Relaxed surfaces of NbTe4 (P4/ncc)

Miller indices refer to the conventional cell with roughly a = 9.3 Å, c = 21.0 Å. A slab's termination, or an adsorbate's site, needn't be the most stable one. Unless it was free, the lattice is the bulk crystal's, which may come from another functional.

A (110) slab with Te4 beyond the crystal's formula (24 Nb and 100 Te atoms), relaxed in r2SCAN+rVV10:
124
Lattice="13.102 0 0 0 20.7405 0 0 0 30.3341" pbc="T T F"
Te 0.613 4.001 7.549
Te 12.599 6.453 7.6
Te 7.199 0.059 9.74
Te 12.431 10.251 9.715
Te 6.006 10.388 9.721
Te 7.385 13.81 9.729
Te 12.282 17.298 9.684
Te 0.578 20.726 9.668
Te 5.9 3.438 9.777
Te 1.058 6.928 9.949
Te 12.233 3.508 10.007
Te 7.23 6.9 9.989
Te 0.864 13.791 10.071
Te 5.685 17.301 10.093
Te 4.75 13.756 10.6
Te 1.812 17.335 10.552
Te 4.475 0.062 10.833
Te 8.593 3.405 10.794
Te 2.027 10.313 10.817
Te 10.944 20.72 10.826
Te 8.736 10.385 10.856
Te 4.628 6.922 11.004
Te 10.878 6.946 10.995
Te 10.95 13.795 11.09
Te 8.696 17.32 11.117
Te 2.078 3.443 11.151
Nb 6.662 12.095 11.942
Nb 13.021 19.007 11.9
Nb 0.008 1.45 11.958
Nb 6.556 1.735 11.992
Nb 6.572 4.935 12.04
Nb 13.07 5.451 12.046
Nb 13.037 8.623 12.013
Nb 6.613 8.9 12.006
Nb 13.01 11.809 11.987
Nb 6.681 15.31 11.999
Nb 12.982 15.802 11.964
Nb 6.61 19.293 12.007
Te 2.045 13.829 12.517
Te 4.467 17.26 12.517
Te 11.031 3.41 12.75
Te 4.39 10.462 12.794
Te 2.176 20.615 12.82
Te 8.786 0.1 12.885
Te 8.707 6.905 12.9
Te 10.853 10.301 12.919
Te 4.363 3.411 12.989
Te 2.125 6.989 12.959
Te 8.812 13.752 13.008
Te 10.881 17.365 12.996
Te 0.868 3.434 13.993
Te 5.687 6.946 14.007
Te 0.991 17.323 14.023
Te 7.478 17.312 14.047
Te 5.555 0.031 14.14
Te 0.978 10.331 14.121
Te 5.573 13.773 14.065
Te 12.193 13.811 14.065
Te 12.106 20.709 14.129
Te 7.598 3.401 14.188
Te 11.997 6.944 14.217
Te 7.583 10.412 14.181
Te 1.105 13.796 16.117
Te 5.504 17.339 16.147
Te 0.996 0.031 16.206
Te 5.519 10.328 16.153
Te 12.124 10.41 16.213
Te 7.547 20.709 16.194
Te 5.624 3.428 16.287
Te 12.111 3.418 16.311
Te 0.909 6.929 16.269
Te 7.529 6.968 16.269
Te 7.415 13.795 16.327
Te 12.234 17.307 16.341
Te 2.221 3.375 17.338
Te 4.29 6.988 17.326
Te 8.739 17.33 17.345
Te 2.249 10.439 17.415
Te 4.395 13.836 17.434
Te 10.977 13.752 17.375
Te 4.316 20.641 17.449
Te 10.926 0.125 17.514
Te 8.712 10.279 17.54
Te 2.071 17.33 17.584
Te 8.635 3.481 17.817
Te 11.057 6.912 17.818
Nb 6.492 1.447 18.327
Nb 6.421 5.43 18.335
Nb 0.092 8.932 18.347
Nb 6.489 11.84 18.328
Nb 0.065 12.117 18.321
Nb 0.032 15.29 18.289
Nb 6.53 15.805 18.294
Nb 6.546 19.005 18.342
Nb 0.081 1.733 18.435
Nb 0.12 4.939 18.37
Nb 6.44 8.646 18.393
Nb 13.094 19.291 18.376
Te 4.406 3.421 19.217
Te 2.152 6.945 19.244
Te 11.024 17.298 19.183
Te 2.224 13.795 19.339
Te 8.474 13.819 19.33
Te 2.158 0.021 19.508
Te 4.366 10.355 19.478
Te 11.075 10.428 19.517
Te 4.509 17.335 19.54
Te 8.627 20.678 19.501
Te 8.352 6.984 19.734
Te 11.29 3.405 19.782
Te 7.417 3.44 20.241
Te 12.238 6.949 20.264
Te 5.872 13.841 20.345
Te 0.869 17.233 20.327
Te 12.044 13.812 20.386
Te 5.717 6.93 20.605
Te 7.096 10.353 20.613
Te 0.671 10.489 20.619
Te 7.202 17.303 20.557
Te 5.903 20.681 20.594
Te 12.524 0.015 20.666
Te 0.82 3.443 20.651
Te 0.503 14.288 22.734
Te 12.489 16.74 22.785

A (110) slab with Nb beyond the crystal's formula (24 Nb and 92 Te atoms), relaxed in r2SCAN+rVV10:
116
Lattice="13.102 0 0 0 20.7405 0 0 0 25.6827" pbc="T T F"
Te 7.134 0.108 7.338
Te 0.583 20.633 7.338
Te 5.729 3.6 7.434
Te 0.75 6.975 7.369
Te 5.976 10.246 7.367
Te 12.527 10.495 7.367
Te 7.301 13.765 7.369
Te 12.28 17.141 7.434
Te 12.241 3.439 7.775
Te 5.69 17.302 7.775
Te 8.393 3.545 8.313
Te 11.17 7.013 8.269
Te 4.619 13.727 8.269
Te 1.842 17.195 8.313
Te 4.43 0.084 8.477
Te 10.981 20.657 8.477
Te 8.669 10.324 8.559
Te 2.118 10.417 8.559
Te 2.126 3.436 8.841
Te 4.482 6.94 8.792
Te 11.033 13.801 8.792
Te 8.677 17.305 8.841
Nb 0.038 1.39 9.639
Nb 6.507 1.784 9.595
Nb 0.068 5.484 9.641
Nb 0.039 8.669 9.578
Nb 6.59 12.072 9.578
Nb 6.619 15.257 9.641
Nb 13.058 18.956 9.595
Nb 6.589 19.351 9.639
Nb 6.465 8.928 9.736
Nb 13.016 11.813 9.736
Nb 6.421 4.95 9.773
Nb 12.972 15.791 9.773
Te 8.419 6.917 9.948
Te 1.868 13.823 9.948
Te 10.969 3.488 10.177
Te 4.418 17.252 10.177
Te 8.758 0.16 10.499
Te 2.207 20.58 10.499
Te 10.871 10.207 10.584
Te 4.32 10.533 10.584
Te 2.213 7.021 10.659
Te 8.764 13.72 10.659
Te 4.336 3.341 10.761
Te 10.887 17.399 10.761
Te 0.879 3.421 11.611
Te 7.43 17.32 11.611
Te 12.08 6.974 11.742
Te 5.529 13.767 11.742
Te 5.556 0.043 11.798
Te 7.547 3.42 11.802
Te 5.643 6.957 11.779
Te 0.987 10.342 11.814
Te 7.538 10.399 11.814
Te 12.194 13.783 11.779
Te 0.996 17.32 11.802
Te 12.107 20.697 11.798
Te 0.995 0.043 13.885
Te 12.106 3.42 13.881
Te 0.908 6.957 13.904
Te 7.573 6.974 13.94
Te 5.564 10.342 13.869
Te 12.115 10.399 13.869
Te 1.022 13.767 13.94
Te 7.459 13.783 13.904
Te 5.555 17.32 13.881
Te 7.546 20.697 13.885
Te 5.672 3.421 14.072
Te 12.223 17.32 14.072
Te 2.215 3.341 14.922
Te 8.766 17.399 14.922
Te 4.338 7.021 15.024
Te 10.889 13.72 15.024
Te 8.782 10.207 15.099
Te 2.231 10.533 15.099
Te 10.895 0.16 15.183
Te 4.344 20.58 15.183
Te 8.684 3.488 15.506
Te 2.133 17.252 15.506
Te 11.234 6.917 15.735
Te 4.683 13.823 15.735
Nb 0.13 4.95 15.91
Nb 0.086 8.928 15.947
Nb 6.637 11.813 15.947
Nb 6.681 15.791 15.91
Nb 6.513 1.39 16.044
Nb 6.483 5.484 16.042
Nb 13.034 15.257 16.042
Nb 13.064 19.351 16.044
Nb 0.044 1.784 16.088
Nb 6.512 8.669 16.104
Nb 13.063 12.072 16.104
Nb 6.595 18.956 16.088
Te 4.425 3.436 16.842
Te 10.976 17.305 16.842
Te 2.069 6.94 16.89
Te 8.62 13.801 16.89
Te 10.984 10.324 17.123
Te 4.433 10.417 17.123
Te 2.121 0.084 17.206
Te 8.672 20.657 17.206
Te 11.26 3.545 17.37
Te 8.483 7.013 17.413
Te 1.932 13.727 17.413
Te 4.709 17.195 17.37
Te 7.412 3.439 17.908
Te 0.861 17.302 17.908
Te 0.822 3.6 18.248
Te 7.373 17.141 18.248
Te 12.519 0.108 18.345
Te 5.801 6.975 18.314
Te 0.575 10.246 18.316
Te 7.126 10.495 18.316
Te 12.352 13.765 18.314
Te 5.968 20.633 18.345

A (110) slab with Te2 beyond the crystal's formula (24 Nb and 98 Te atoms), relaxed in r2SCAN+rVV10:
122
Lattice="13.102 0 0 0 20.7405 0 0 0 30.1285" pbc="T T F"
Te 11.794 13.821 7.894
Te 7.118 0.037 9.587
Te 5.734 3.448 9.629
Te 0.798 7.007 9.622
Te 5.936 10.448 9.618
Te 12.544 10.456 9.569
Te 0.855 13.845 9.607
Te 12.31 17.221 9.63
Te 0.603 20.657 9.622
Te 7.277 13.825 9.678
Te 12.247 3.47 10.035
Te 7.425 6.94 10
Te 5.667 17.278 10.063
Te 8.405 3.409 10.503
Te 11.276 7.064 10.53
Te 1.859 17.262 10.528
Te 8.643 10.449 10.726
Te 4.557 13.787 10.661
Te 4.412 0.038 10.755
Te 2.16 10.474 10.75
Te 10.824 13.809 10.771
Te 10.982 20.66 10.761
Te 4.43 6.958 11.002
Te 2.14 3.437 11.074
Te 8.651 17.276 11.058
Nb 6.503 1.741 11.836
Nb 0.085 8.826 11.815
Nb 13.091 12.15 11.778
Nb 13.025 15.514 11.801
Nb 13.045 18.875 11.843
Nb 0.035 1.425 11.902
Nb 6.464 4.927 11.9
Nb 0.107 5.498 11.908
Nb 6.496 8.945 11.892
Nb 6.566 12.12 11.888
Nb 6.585 19.321 11.903
Nb 6.604 15.269 11.968
Te 10.953 3.5 12.434
Te 8.631 6.919 12.446
Te 4.418 17.273 12.484
Te 2.147 13.866 12.623
Te 10.958 10.388 12.698
Te 8.761 0.133 12.754
Te 4.329 10.5 12.793
Te 2.181 20.567 12.776
Te 4.371 3.379 12.942
Te 2.222 7.084 12.866
Te 10.933 17.229 12.867
Te 8.733 13.746 12.966
Te 0.899 3.461 13.88
Te 5.636 6.949 13.936
Te 12.103 13.781 13.912
Te 7.451 17.328 13.898
Te 5.55 0.042 14.038
Te 7.568 3.416 13.992
Te 12.121 7.045 13.957
Te 7.547 10.401 14.032
Te 0.981 10.493 13.987
Te 0.973 17.199 13.953
Te 12.098 20.676 14.023
Te 5.506 13.78 14.092
Te 7.596 6.96 16.036
Te 1.004 0.064 16.105
Te 12.121 10.248 16.142
Te 5.555 10.34 16.097
Te 5.534 17.324 16.136
Te 7.552 20.698 16.09
Te 5.651 3.413 16.23
Te 12.129 3.542 16.176
Te 0.999 6.959 16.217
Te 0.981 13.696 16.171
Te 7.466 13.791 16.193
Te 12.203 17.28 16.248
Te 4.369 6.994 17.163
Te 8.731 17.362 17.187
Te 2.169 3.512 17.261
Te 8.773 10.24 17.336
Te 10.88 13.657 17.263
Te 10.921 0.174 17.353
Te 2.144 10.352 17.43
Te 4.341 20.607 17.374
Te 10.955 6.875 17.505
Te 8.684 3.467 17.645
Te 4.471 13.821 17.682
Te 2.149 17.24 17.694
Nb 6.517 1.42 18.226
Nb 6.498 5.471 18.161
Nb 6.536 8.621 18.241
Nb 6.606 11.796 18.237
Nb 12.995 15.243 18.221
Nb 6.638 15.814 18.228
Nb 13.067 19.316 18.226
Nb 0.057 1.866 18.286
Nb 0.077 5.227 18.328
Nb 13.017 11.915 18.313
Nb 6.599 18.999 18.292
Nb 0.011 8.591 18.35
Te 4.451 3.465 19.07
Te 8.672 13.782 19.126
Te 10.962 17.303 19.054
Te 2.12 0.08 19.367
Te 2.278 6.931 19.357
Te 4.459 10.291 19.402
Te 10.942 10.266 19.378
Te 8.69 20.702 19.373
Te 8.545 6.954 19.467
Te 11.243 3.478 19.6
Te 1.826 13.677 19.598
Te 4.697 17.332 19.626
Te 7.435 3.462 20.066
Te 5.677 13.801 20.128
Te 0.855 17.27 20.093
Te 12.499 0.084 20.506
Te 0.792 3.52 20.498
Te 5.825 6.915 20.451
Te 12.247 6.896 20.521
Te 7.166 10.293 20.511
Te 12.304 13.734 20.506
Te 7.368 17.293 20.499
Te 5.984 20.704 20.541
Te 0.558 10.284 20.56
Te 1.308 6.919 22.235

A (110) slab (24 Nb and 96 Te atoms), relaxed in r2SCAN+rVV10:
120
Lattice="13.102 0 0 0 20.7405 0 0 0 30.3341" pbc="T T F"
Te 12.18 6.877 7.96
Te 7.137 0.03 9.692
Te 5.741 3.444 9.739
Te 5.95 10.424 9.715
Te 12.541 10.469 9.679
Te 0.597 20.614 9.667
Te 1.215 6.964 9.75
Te 7.3 13.817 9.766
Te 12.292 17.132 9.773
Te 12.286 3.487 10.025
Te 7.418 6.929 10.154
Te 5.673 17.288 10.151
Te 8.415 3.404 10.602
Te 11.133 7.026 10.63
Te 4.595 13.778 10.675
Te 1.845 17.194 10.662
Te 4.422 0.029 10.838
Te 10.987 20.65 10.792
Te 8.658 10.426 10.853
Te 2.135 10.467 10.851
Te 2.138 3.399 11.122
Te 4.508 6.947 11.127
Te 11.055 13.803 11.144
Te 8.67 17.292 11.204
Nb 0.045 1.395 11.942
Nb 6.509 1.73 11.938
Nb 0.1 5.505 11.909
Nb 0.086 8.664 11.864
Nb 13.054 18.954 11.933
Nb 6.468 4.895 12.032
Nb 6.497 8.958 12.024
Nb 6.571 12.115 11.968
Nb 6.606 15.281 12.04
Nb 6.585 19.313 12.006
Nb 13.044 11.82 12.053
Nb 12.979 15.784 12.113
Te 1.892 13.833 12.344
Te 11.014 3.456 12.431
Te 8.577 6.907 12.631
Te 4.414 17.258 12.564
Te 8.772 0.123 12.832
Te 2.198 20.574 12.845
Te 2.217 7.025 12.946
Te 10.891 10.217 12.863
Te 4.324 10.509 12.883
Te 4.354 3.351 13.028
Te 8.749 13.745 13.052
Te 10.885 17.391 13.105
Te 0.891 3.442 13.895
Te 12.078 6.975 14.006
Te 7.423 17.323 14.02
Te 5.547 0.035 14.146
Te 7.6 3.386 14.103
Te 5.625 6.94 14.074
Te 0.99 10.329 14.133
Te 7.553 10.415 14.148
Te 5.509 13.782 14.137
Te 12.211 13.773 14.087
Te 12.111 20.714 14.115
Te 0.976 17.314 14.156
Te 0.991 0.026 16.219
Te 12.126 3.427 16.178
Te 0.891 6.968 16.247
Te 7.593 6.959 16.197
Te 5.549 10.326 16.186
Te 12.112 10.411 16.201
Te 5.502 17.355 16.231
Te 7.555 20.706 16.188
Te 5.679 3.417 16.314
Te 1.024 13.766 16.328
Te 7.477 13.8 16.26
Te 12.211 17.298 16.44
Te 2.217 3.349 17.229
Te 4.353 6.996 17.282
Te 8.748 17.389 17.306
Te 10.885 13.715 17.388
Te 10.904 0.167 17.489
Te 8.778 10.231 17.451
Te 2.211 10.523 17.471
Te 4.33 20.618 17.502
Te 4.525 13.834 17.703
Te 8.688 3.483 17.77
Te 2.088 17.284 17.903
Te 11.21 6.907 17.991
Nb 0.123 4.956 18.221
Nb 6.517 1.427 18.328
Nb 6.496 5.46 18.294
Nb 0.058 8.92 18.281
Nb 6.605 11.783 18.31
Nb 6.634 15.845 18.302
Nb 0.048 1.787 18.401
Nb 6.531 8.626 18.366
Nb 13.002 15.236 18.425
Nb 6.593 19.011 18.396
Nb 13.057 19.345 18.392
Nb 13.016 12.076 18.47
Te 4.432 3.448 19.13
Te 2.047 6.938 19.19
Te 8.594 13.793 19.208
Te 10.964 17.342 19.212
Te 2.115 0.091 19.542
Te 4.444 10.315 19.481
Te 10.967 10.273 19.483
Te 8.68 20.711 19.496
Te 11.257 3.546 19.672
Te 8.507 6.963 19.659
Te 1.969 13.714 19.704
Te 4.687 17.337 19.732
Te 7.429 3.452 20.183
Te 5.684 13.812 20.18
Te 0.816 17.254 20.309
Te 0.81 3.609 20.561
Te 5.802 6.923 20.568
Te 7.152 10.317 20.619
Te 11.887 13.776 20.584
Te 7.361 17.297 20.595
Te 5.965 20.711 20.642
Te 12.505 0.126 20.668
Te 0.561 10.271 20.655
Te 0.922 13.864 22.374

A (110) slab with Te16 beyond the crystal's formula (24 Nb and 112 Te atoms), relaxed in r2SCAN+rVV10:
136
Lattice="13.102 0 0 0 20.7405 0 0 0 30.1285" pbc="T T F"
Te 7.121 2.96 7.342
Te 12.532 7.41 7.342
Te 5.981 13.33 7.342
Te 0.57 17.78 7.342
Te 5.911 0.554 7.424
Te 0.64 9.816 7.424
Te 7.191 10.924 7.424
Te 12.462 20.186 7.424
Te 12.388 3.403 9.555
Te 7.265 6.967 9.555
Te 0.714 13.774 9.555
Te 5.837 17.337 9.555
Te 0.977 0.021 9.685
Te 5.574 10.349 9.685
Te 12.125 10.392 9.685
Te 7.528 20.719 9.685
Te 5.675 3.441 9.849
Te 0.876 6.929 9.849
Te 7.427 13.811 9.849
Te 12.226 17.3 9.849
Te 1.964 3.425 10.594
Te 4.587 6.945 10.594
Te 11.138 13.796 10.594
Te 8.515 17.315 10.594
Te 10.931 0.024 10.828
Te 8.722 10.346 10.828
Te 2.171 10.395 10.828
Te 4.38 20.716 10.828
Te 8.663 3.453 10.983
Te 10.99 6.918 10.983
Te 4.439 13.823 10.983
Te 2.112 17.288 10.983
Nb 6.571 1.486 11.845
Nb 13.062 1.727 11.809
Nb 13.028 4.937 11.832
Nb 6.625 5.434 11.832
Nb 6.591 8.643 11.809
Nb 13.082 8.884 11.845
Nb 6.531 11.857 11.845
Nb 0.04 12.098 11.809
Nb 0.074 15.307 11.832
Nb 6.477 15.804 11.832
Nb 6.511 19.013 11.809
Nb 0.02 19.254 11.845
Te 4.481 3.497 12.57
Te 2.07 6.873 12.57
Te 8.621 13.867 12.57
Te 11.032 17.243 12.57
Te 2.201 0.095 12.755
Te 4.35 10.275 12.755
Te 10.901 10.466 12.755
Te 8.752 20.645 12.755
Te 10.896 3.393 12.857
Te 8.757 6.978 12.857
Te 2.206 13.763 12.857
Te 4.345 17.348 12.857
Te 7.453 3.435 13.877
Te 12.2 6.935 13.877
Te 5.649 13.806 13.877
Te 0.902 17.305 13.877
Te 12.13 0.028 13.985
Te 0.96 3.415 13.963
Te 5.591 6.956 13.963
Te 7.523 10.343 13.985
Te 0.972 10.398 13.985
Te 12.142 13.785 13.963
Te 7.511 17.326 13.963
Te 5.579 20.713 13.985
Te 7.523 0.028 16.143
Te 12.13 10.343 16.143
Te 5.579 10.398 16.143
Te 0.972 20.713 16.143
Te 5.591 3.415 16.166
Te 0.96 6.956 16.166
Te 7.511 13.785 16.166
Te 12.142 17.326 16.166
Te 12.2 3.435 16.251
Te 7.453 6.935 16.251
Te 0.902 13.806 16.251
Te 5.649 17.305 16.251
Te 8.757 3.393 17.271
Te 10.896 6.978 17.271
Te 4.345 13.763 17.271
Te 2.206 17.348 17.271
Te 4.35 0.095 17.374
Te 2.201 10.275 17.374
Te 8.752 10.466 17.374
Te 10.901 20.645 17.374
Te 2.07 3.497 17.559
Te 4.481 6.873 17.559
Te 11.032 13.867 17.559
Te 8.621 17.243 17.559
Nb 13.082 1.486 18.283
Nb 6.591 1.727 18.319
Nb 6.625 4.937 18.296
Nb 13.028 5.434 18.296
Nb 13.062 8.643 18.319
Nb 6.571 8.884 18.283
Nb 0.02 11.857 18.283
Nb 6.511 12.098 18.319
Nb 6.477 15.307 18.296
Nb 0.074 15.804 18.296
Nb 0.04 19.013 18.319
Nb 6.531 19.254 18.283
Te 10.99 3.453 19.146
Te 8.663 6.918 19.146
Te 2.112 13.823 19.146
Te 4.439 17.288 19.146
Te 8.722 0.024 19.3
Te 10.931 10.346 19.3
Te 4.38 10.395 19.3
Te 2.171 20.716 19.3
Te 4.587 3.425 19.534
Te 1.964 6.945 19.534
Te 8.515 13.796 19.534
Te 11.138 17.315 19.534
Te 0.876 3.441 20.28
Te 5.675 6.929 20.28
Te 12.226 13.811 20.28
Te 7.427 17.3 20.28
Te 5.574 0.021 20.443
Te 0.977 10.349 20.443
Te 7.528 10.392 20.443
Te 12.125 20.719 20.443
Te 7.265 3.403 20.573
Te 12.388 6.967 20.573
Te 5.837 13.774 20.573
Te 0.714 17.337 20.573
Te 0.64 0.554 22.704
Te 5.911 9.816 22.704
Te 12.462 10.924 22.704
Te 7.191 20.186 22.704
Te 12.532 2.96 22.787
Te 7.121 7.41 22.787
Te 0.57 13.33 22.787
Te 5.981 17.78 22.787

A (110) slab with Te18 beyond the crystal's formula (24 Nb and 114 Te atoms), relaxed in r2SCAN+rVV10:
138
Lattice="13.102 0 0 0 20.7405 0 0 0 32.8776" pbc="T T F"
Te 0.84 5.175 7.447
Te 5.948 6.396 8.705
Te 12.531 14.355 8.724
Te 7.131 16.774 8.723
Te 6.939 3.894 8.765
Te 6.104 14.287 8.789
Te 0.458 16.842 8.8
Te 12.293 6.701 8.946
Te 1.028 2.897 8.992
Te 7.148 0.093 10.882
Te 12.5 10.302 10.892
Te 5.958 10.475 10.864
Te 0.631 20.638 10.89
Te 1.067 6.942 11.048
Te 5.393 3.426 11.094
Te 7.684 13.807 11.093
Te 11.976 17.318 11.103
Te 12.3 3.456 11.188
Te 7.385 6.884 11.159
Te 0.843 13.87 11.198
Te 5.704 17.254 11.187
Te 4.409 0.044 12.08
Te 8.681 3.394 12.131
Te 2.133 10.335 12.067
Te 8.69 10.416 12.066
Te 10.935 20.689 12.105
Te 10.957 6.986 12.182
Te 4.398 13.759 12.165
Te 2.149 17.362 12.161
Te 4.521 6.953 12.342
Te 2.063 3.434 12.411
Te 11.083 13.803 12.365
Te 8.578 17.318 12.37
Nb 0.019 1.408 13.159
Nb 6.536 1.746 13.167
Nb 6.535 4.904 13.183
Nb 0.018 5.484 13.199
Nb 0.021 8.642 13.168
Nb 6.525 8.964 13.152
Nb 13.086 11.795 13.182
Nb 6.565 12.109 13.165
Nb 6.555 15.274 13.195
Nb 13.097 15.848 13.21
Nb 13.088 19.004 13.187
Nb 6.566 19.323 13.168
Te 11.044 3.441 13.94
Te 8.56 6.952 13.991
Te 2.05 13.798 14.005
Te 4.493 17.325 13.994
Te 8.747 0.074 14.111
Te 10.903 10.3 14.103
Te 4.355 10.443 14.099
Te 2.197 20.664 14.114
Te 4.381 3.402 14.235
Te 2.205 6.993 14.182
Te 8.739 13.764 14.199
Te 10.912 17.348 14.215
Te 0.794 3.451 15.198
Te 5.785 6.928 15.231
Te 12.306 13.819 15.235
Te 7.337 17.293 15.226
Te 7.594 3.407 15.312
Te 12.08 6.98 15.325
Te 5.499 13.769 15.307
Te 1.04 17.347 15.328
Te 5.583 0.06 15.361
Te 0.978 10.314 15.373
Te 7.523 10.43 15.36
Te 12.126 20.69 15.373
Te 0.976 0.051 17.505
Te 12.062 3.393 17.55
Te 5.579 10.31 17.518
Te 12.124 10.426 17.505
Te 7.519 20.681 17.517
Te 0.796 6.921 17.643
Te 7.603 6.972 17.57
Te 1.022 13.76 17.553
Te 7.317 13.812 17.647
Te 5.508 17.333 17.566
Te 5.765 3.447 17.652
Te 12.308 17.289 17.68
Te 8.721 17.339 18.643
Te 2.19 3.392 18.663
Te 4.363 6.976 18.679
Te 10.897 13.748 18.696
Te 10.905 0.076 18.763
Te 8.747 10.297 18.779
Te 2.199 10.44 18.774
Te 4.355 20.666 18.766
Te 8.609 3.416 18.883
Te 11.052 6.943 18.873
Te 4.542 13.789 18.887
Te 2.058 17.3 18.938
Nb 6.536 1.418 19.71
Nb 0.014 1.737 19.69
Nb 0.005 4.892 19.668
Nb 6.547 5.466 19.683
Nb 6.537 8.631 19.713
Nb 0.016 8.946 19.695
Nb 6.577 11.777 19.725
Nb 13.081 12.099 19.709
Nb 13.084 15.256 19.678
Nb 6.567 15.837 19.695
Nb 6.566 18.995 19.71
Nb 13.083 19.333 19.719
Te 4.524 3.423 20.508
Te 2.019 6.937 20.513
Te 8.581 13.788 20.536
Te 11.039 17.307 20.467
Te 10.953 3.379 20.717
Te 8.704 6.982 20.713
Te 2.145 13.755 20.696
Te 4.421 17.346 20.747
Te 2.167 0.051 20.773
Te 4.412 10.325 20.811
Te 10.969 10.405 20.811
Te 8.693 20.697 20.798
Te 7.398 3.486 21.691
Te 12.259 6.871 21.679
Te 5.717 13.857 21.718
Te 0.802 17.285 21.69
Te 1.126 3.423 21.774
Te 5.418 6.933 21.784
Te 12.035 13.799 21.83
Te 7.709 17.314 21.784
Te 12.471 0.102 21.987
Te 7.144 10.265 22.013
Te 0.602 10.439 21.985
Te 5.954 20.648 21.996
Te 0.809 14.04 23.932
Te 12.074 17.844 23.886
Te 12.644 3.899 24.078
Te 6.998 6.454 24.089
Te 6.163 16.846 24.113
Te 5.971 3.966 24.155
Te 0.571 6.385 24.153
Te 7.154 14.345 24.172
Te 12.262 15.566 25.43

A (110) slab with Te20 beyond the crystal's formula (24 Nb and 116 Te atoms), relaxed in r2SCAN+rVV10:
140
Lattice="13.102 0 0 0 20.7405 0 0 0 32.8776" pbc="T T F"
Te 1.069 5.214 7.496
Te 5.482 5.156 7.496
Te 12.521 14.344 8.734
Te 7.132 16.767 8.734
Te 6.102 14.28 8.802
Te 0.449 16.831 8.802
Te 7.238 3.644 8.882
Te 12.415 6.726 8.882
Te 1.062 2.878 8.977
Te 5.489 7.492 8.977
Te 7.154 0.071 10.893
Te 12.499 10.299 10.893
Te 5.934 10.491 10.87
Te 0.617 20.62 10.87
Te 5.449 3.416 11.054
Te 12.319 3.456 11.149
Te 7.334 6.914 11.149
Te 1.102 6.954 11.054
Te 7.681 13.801 11.108
Te 11.972 17.31 11.108
Te 0.844 13.866 11.203
Te 5.707 17.245 11.203
Te 4.413 0.035 12.075
Te 8.675 3.391 12.138
Te 10.978 6.979 12.138
Te 2.138 10.335 12.075
Te 8.712 10.421 12.09
Te 10.941 20.69 12.09
Te 4.401 13.753 12.165
Te 2.15 17.358 12.165
Te 2.076 3.429 12.384
Te 4.475 6.942 12.384
Te 11.075 13.802 12.379
Te 8.578 17.309 12.379
Nb 0.028 1.406 13.139
Nb 6.523 8.965 13.139
Nb 6.531 1.733 13.167
Nb 6.524 4.888 13.182
Nb 0.027 5.482 13.182
Nb 0.02 8.637 13.167
Nb 13.086 11.795 13.18
Nb 6.565 12.107 13.183
Nb 6.553 15.265 13.212
Nb 13.1 15.846 13.212
Nb 13.088 19.004 13.183
Nb 6.567 19.316 13.18
Te 11.078 3.442 13.927
Te 8.575 6.928 13.927
Te 2.058 13.794 14.004
Te 4.493 17.317 14.004
Te 8.752 0.075 14.109
Te 10.901 10.295 14.109
Te 4.354 10.445 14.106
Te 2.197 20.665 14.106
Te 4.369 3.389 14.221
Te 2.182 6.981 14.221
Te 8.737 13.762 14.22
Te 10.916 17.349 14.22
Te 0.778 3.446 15.189
Te 5.773 6.924 15.189
Te 12.31 13.817 15.234
Te 7.343 17.293 15.234
Te 7.577 3.401 15.314
Te 12.076 6.969 15.314
Te 5.505 13.761 15.324
Te 1.046 17.35 15.324
Te 5.578 0.056 15.367
Te 0.973 10.314 15.367
Te 7.524 10.415 15.363
Te 12.129 20.696 15.363
Te 0.973 0.045 17.515
Te 5.578 10.325 17.515
Te 12.129 10.426 17.51
Te 7.524 20.685 17.51
Te 5.759 3.447 17.644
Te 12.056 3.391 17.553
Te 0.792 6.923 17.644
Te 7.597 6.979 17.553
Te 1.026 13.771 17.563
Te 5.525 17.339 17.563
Te 7.329 13.816 17.688
Te 12.324 17.294 17.688
Te 2.186 3.391 18.658
Te 4.365 6.979 18.658
Te 10.92 13.759 18.657
Te 8.733 17.351 18.657
Te 10.905 0.075 18.772
Te 8.748 10.295 18.772
Te 2.201 10.445 18.769
Te 4.35 20.665 18.769
Te 8.609 3.424 18.874
Te 11.044 6.947 18.874
Te 4.527 13.813 18.951
Te 2.024 17.298 18.951
Nb 6.535 1.425 19.697
Nb 0.014 1.737 19.694
Nb 0.002 4.895 19.665
Nb 6.549 5.476 19.665
Nb 6.537 8.634 19.694
Nb 0.016 8.945 19.697
Nb 6.579 11.776 19.739
Nb 13.082 12.104 19.71
Nb 13.075 15.258 19.696
Nb 6.578 15.852 19.696
Nb 6.571 19.007 19.71
Nb 13.074 19.335 19.739
Te 4.524 3.431 20.499
Te 2.027 6.939 20.499
Te 8.627 13.799 20.494
Te 11.026 17.312 20.494
Te 10.952 3.382 20.712
Te 8.701 6.988 20.712
Te 2.124 13.761 20.74
Te 4.427 17.35 20.74
Te 2.161 0.051 20.787
Te 4.39 10.319 20.787
Te 10.964 10.405 20.803
Te 8.689 20.705 20.803
Te 7.395 3.496 21.675
Te 12.258 6.875 21.675
Te 5.768 13.826 21.729
Te 0.783 17.285 21.729
Te 1.13 3.431 21.77
Te 5.421 6.939 21.77
Te 12 13.786 21.823
Te 7.653 17.324 21.823
Te 12.485 0.12 22.008
Te 7.168 10.25 22.008
Te 0.603 10.441 21.985
Te 5.948 20.67 21.985
Te 7.613 13.249 23.9
Te 12.04 17.862 23.9
Te 0.687 14.014 23.996
Te 5.864 17.096 23.996
Te 12.653 3.91 24.075
Te 5.97 3.974 24.143
Te 0.581 6.396 24.143
Te 7 6.461 24.075
Te 12.033 15.527 25.382
Te 7.62 15.584 25.382
